Relaxed structures from a DFT study of gaseous RuCpMe(CO); name: carbonyl(cyclopentadienyl)(methyl)ruthenium

They can include metastable forms and fragments. An ion may have rearranged or come apart. Learned potentials proposed many of the starting structures.

The neutral form of RuCpMe(CO) (7 C, 8 H, 1 O and 1 Ru atoms, singlet), relaxed in ωB97X-D3(BJ):
17
pbc="F F F"
Ru -0.499 -0.073 -0.339
C 0.463 -0.377 1.626
C -0.484 0.705 1.758
C -0.1 1.768 0.913
C 1.04 1.316 0.162
C 1.415 0.012 0.646
H 0.454 -1.31 2.186
H -1.355 0.704 2.414
H -0.608 2.724 0.804
H 1.585 1.893 -0.584
H 2.265 -0.572 0.298
C -0.413 -1.927 -1.176
H 0.263 -2.647 -0.688
H -0.375 -2.068 -2.266
H -1.465 -2.174 -0.856
C -0.983 0.722 -1.967
O -1.205 1.304 -2.932

The cation of RuCpMe(CO) (7 C, 8 H, 1 O and 1 Ru atoms, charge +1, doublet), relaxed in ωB97X-D3(BJ):
17
pbc="F F F"
Ru -0.725 -0.156 -0.177
C 0.283 -0.323 1.862
C -0.469 0.899 1.84
C -0.01 1.688 0.761
C 1.048 0.947 0.096
C 1.249 -0.276 0.827
H 0.143 -1.142 2.568
H -1.294 1.147 2.511
H -0.368 2.679 0.482
H 1.647 1.303 -0.742
H 1.992 -1.04 0.604
C -0.104 -1.637 -1.422
H 0.855 -2.116 -1.192
H -0.251 -1.575 -2.507
H -0.936 -2.249 -0.967
C -1.378 0.665 -1.794
O -1.683 1.186 -2.75

The anion of RuCpMe(CO) (7 C, 8 H, 1 O and 1 Ru atoms, charge -1, doublet), relaxed in ωB97X-D3(BJ):
17
pbc="F F F"
Ru -0.428 0.006 -0.479
C 0.513 -0.365 1.561
C -0.458 0.67 1.731
C -0.052 1.783 0.941
C 1.186 1.447 0.302
C 1.542 0.126 0.688
H 0.49 -1.349 2.031
H -1.355 0.618 2.35
H -0.583 2.731 0.847
H 1.754 2.092 -0.369
H 2.431 -0.419 0.37
C -0.595 -1.991 -1.146
H 0.128 -2.647 -0.621
H -0.474 -2.165 -2.231
H -1.611 -2.355 -0.88
C -1.06 0.67 -2.042
O -1.428 1.146 -3.053
